Relaxed crystal structures

Ge19Sb4I4 (P-43n), relaxed in HSEsol:
{"group": "P-43n", "cell": {"a": 10.825}, "sites": [["Ge", "6c", 0.25, 0.5, 0], ["Ge", "8e", 0.1777, 0.1777, 0.1777], ["Ge", "24i", 0.0093, 0.1147, 0.315], ["Sb", "8e", 0.3162, 0.3162, 0.3162], ["I", "2a", 0, 0, 0], ["I", "6d", 0.25, 0, 0.5]]}

TaGe38Sb7I8 (R3), relaxed in HSEsol:
{"group": "R3", "cell": {"a": 15.351, "c": 18.615}, "sites": [["Ta", "3a", 0, 0, 0], ["Ge", "3a", 0, 0, 0.1421], ["Ge", "3a", 0, 0, 0.6589], ["Ge", "9b", 0.0004, 0.2528, 0.0875], ["Ge", "9b", 0.0307, 0.1644, 0.1875], ["Ge", "9b", 0.0315, 0.8629, 0.6907], ["Ge", "9b", 0.0717, 0.2502, 0.7741], ["Ge", "9b", 0.0737, 0.823, 0.2716], ["Ge", "9b", 0.0843, 0.6684, 0.2532], ["Ge", "9b", 0.0938, 0.5467, 0.5652], ["Ge", "9b", 0.0972, 0.549, 0.0623], ["Ge", "9b", 0.1476, 0.7284, 0.5749], ["Ge", "9b", 0.1489, 0.4226, 0.0729], ["Ge", "9b", 0.1748, 0.1488, 0.4769], ["Ge", "9b", 0.1776, 0.0271, 0.9793], ["Sb", "3a", 0, 0, 0.5201], ["Sb", "9b", 0.2098, 0.7892, 0.4424], ["Sb", "9b", 0.2119, 0.7874, 0.9412], ["I", "3a", 0, 0, 0.3365], ["I", "3a", 0, 0, 0.8474], ["I", "9b", 0.0004, 0.7539, 0.0849], ["I", "9b", 0.0884, 0.4177, 0.2524]]}

Ge38Sb7NI8 (R3), relaxed in HSEsol:
{"group": "R3", "cell": {"a": 15.188, "c": 18.503}, "sites": [["Ge", "3a", 0, 0, 0], ["Ge", "3a", 0, 0, 0.4756], ["Ge", "9b", 0, 0.2447, 0.4262], ["Ge", "9b", 0.0023, 0.7502, 0.9287], ["Ge", "9b", 0.0306, 0.8623, 0.0325], ["Ge", "9b", 0.0328, 0.1653, 0.5282], ["Ge", "9b", 0.0719, 0.8207, 0.6129], ["Ge", "9b", 0.0753, 0.254, 0.1145], ["Ge", "9b", 0.0965, 0.5471, 0.4032], ["Ge", "9b", 0.0997, 0.5499, 0.906], ["Ge", "9b", 0.1427, 0.0197, 0.3257], ["Ge", "9b", 0.1478, 0.4189, 0.4139], ["Ge", "9b", 0.1527, 0.7276, 0.9175], ["Ge", "9b", 0.1756, 0.1504, 0.818], ["Sb", "3a", 0, 0, 0.8611], ["Sb", "9b", 0.2087, 0.4213, 0.7846], ["Sb", "9b", 0.2096, 0.4212, 0.2816], ["N", "3a", 0, 0, 0.3636], ["I", "3a", 0, 0, 0.1793], ["I", "3a", 0, 0, 0.6733], ["I", "9b", 0.0007, 0.7498, 0.4277], ["I", "9b", 0.0047, 0.2613, 0.9286]]}

Ge38BiSb7I8 (R3), relaxed in HSEsol:
{"group": "R3", "cell": {"a": 15.315, "c": 18.774}, "sites": [["Ge", "3a", 0, 0, 0], ["Ge", "3a", 0, 0, 0.4966], ["Ge", "9b", 0, 0.2506, 0.5722], ["Ge", "9b", 0.0003, 0.7502, 0.0725], ["Ge", "9b", 0.0255, 0.8506, 0.182], ["Ge", "9b", 0.0262, 0.1788, 0.683], ["Ge", "9b", 0.0605, 0.2451, 0.2524], ["Ge", "9b", 0.0606, 0.8148, 0.7528], ["Ge", "9b", 0.1548, 0.4154, 0.5528], ["Ge", "9b", 0.1547, 0.7397, 0.0525], ["Ge", "9b", 0.1692, 0.0315, 0.4684], ["Ge", "9b", 0.1689, 0.1372, 0.969], ["Ge", "9b", 0.2147, 0.4296, 0.4301], ["Ge", "9b", 0.2148, 0.785, 0.9297], ["Bi", "3a", 0, 0, 0.6379], ["Sb", "3a", 0, 0, 0.1383], ["Sb", "9b", 0.0878, 0.544, 0.0502], ["Sb", "9b", 0.088, 0.5443, 0.5505], ["I", "3a", 0, 0, 0.3219], ["I", "3a", 0, 0, 0.8231], ["I", "9b", 0.0002, 0.2495, 0.0725], ["I", "9b", 0.0002, 0.7495, 0.5721]]}

NbGe38Sb7I8 (R3), relaxed in HSEsol:
{"group": "R3", "cell": {"a": 15.355, "c": 18.604}, "sites": [["Nb", "3a", 0, 0, 0], ["Ge", "3a", 0, 0, 0.1433], ["Ge", "3a", 0, 0, 0.6614], ["Ge", "9b", 0.0005, 0.2529, 0.0905], ["Ge", "9b", 0.0307, 0.1638, 0.1901], ["Ge", "9b", 0.0315, 0.8629, 0.6932], ["Ge", "9b", 0.0717, 0.2501, 0.7767], ["Ge", "9b", 0.0738, 0.8231, 0.2741], ["Ge", "9b", 0.0843, 0.6686, 0.2558], ["Ge", "9b", 0.0939, 0.5467, 0.568], ["Ge", "9b", 0.0972, 0.5489, 0.0649], ["Ge", "9b", 0.1473, 0.7282, 0.5776], ["Ge", "9b", 0.149, 0.4227, 0.0754], ["Ge", "9b", 0.1747, 0.1488, 0.4795], ["Ge", "9b", 0.1782, 0.0275, 0.982], ["Sb", "3a", 0, 0, 0.5226], ["Sb", "9b", 0.2097, 0.7892, 0.4451], ["Sb", "9b", 0.2119, 0.7873, 0.9437], ["I", "3a", 0, 0, 0.3389], ["I", "3a", 0, 0, 0.8481], ["I", "9b", 0.0003, 0.7525, 0.0878], ["I", "9b", 0.0876, 0.4174, 0.255]]}

Ge38Sb7PI8 (R3), relaxed in HSEsol:
{"group": "R3", "cell": {"a": 15.257, "c": 18.646}, "sites": [["Ge", "3a", 0, 0, 0], ["Ge", "3a", 0, 0, 0.49], ["Ge", "9b", 0.0001, 0.2479, 0.4269], ["Ge", "9b", 0.0009, 0.7501, 0.928], ["Ge", "9b", 0.0313, 0.8628, 0.0318], ["Ge", "9b", 0.0321, 0.1674, 0.5299], ["Ge", "9b", 0.0725, 0.8214, 0.6134], ["Ge", "9b", 0.074, 0.2524, 0.1141], ["Ge", "9b", 0.0964, 0.5478, 0.4033], ["Ge", "9b", 0.0977, 0.5491, 0.9044], ["Ge", "9b", 0.1484, 0.4206, 0.414], ["Ge", "9b", 0.1504, 0.7275, 0.9154], ["Ge", "9b", 0.1622, 0.0232, 0.3208], ["Ge", "9b", 0.1751, 0.1498, 0.8177], ["Sb", "3a", 0, 0, 0.8613], ["Sb", "9b", 0.2102, 0.4215, 0.2824], ["Sb", "9b", 0.2099, 0.4215, 0.7835], ["P", "3a", 0, 0, 0.3618], ["I", "3a", 0, 0, 0.1788], ["I", "3a", 0, 0, 0.676], ["I", "9b", 0.0004, 0.7504, 0.4275], ["I", "9b", 0.0018, 0.2542, 0.9279]]}

Ge38Sb7AsI8 (R3), relaxed in HSEsol:
{"group": "R3", "cell": {"a": 15.274, "c": 18.681}, "sites": [["Ge", "3a", 0, 0, 0], ["Ge", "3a", 0, 0, 0.4936], ["Ge", "9b", 0.0001, 0.2486, 0.4273], ["Ge", "9b", 0.0005, 0.7501, 0.9279], ["Ge", "9b", 0.0314, 0.8628, 0.0316], ["Ge", "9b", 0.0319, 0.1679, 0.5304], ["Ge", "9b", 0.0727, 0.8215, 0.6136], ["Ge", "9b", 0.0736, 0.2521, 0.114], ["Ge", "9b", 0.0964, 0.5479, 0.4034], ["Ge", "9b", 0.0973, 0.5488, 0.904], ["Ge", "9b", 0.1485, 0.4209, 0.414], ["Ge", "9b", 0.1497, 0.7273, 0.915], ["Ge", "9b", 0.1668, 0.024, 0.3197], ["Ge", "9b", 0.175, 0.1497, 0.8177], ["Sb", "3a", 0, 0, 0.8614], ["Sb", "9b", 0.2104, 0.4214, 0.2826], ["Sb", "9b", 0.2102, 0.4215, 0.7834], ["As", "3a", 0, 0, 0.3618], ["I", "3a", 0, 0, 0.1783], ["I", "3a", 0, 0, 0.6764], ["I", "9b", 0.0002, 0.7501, 0.4275], ["I", "9b", 0.0014, 0.2532, 0.9279]]}
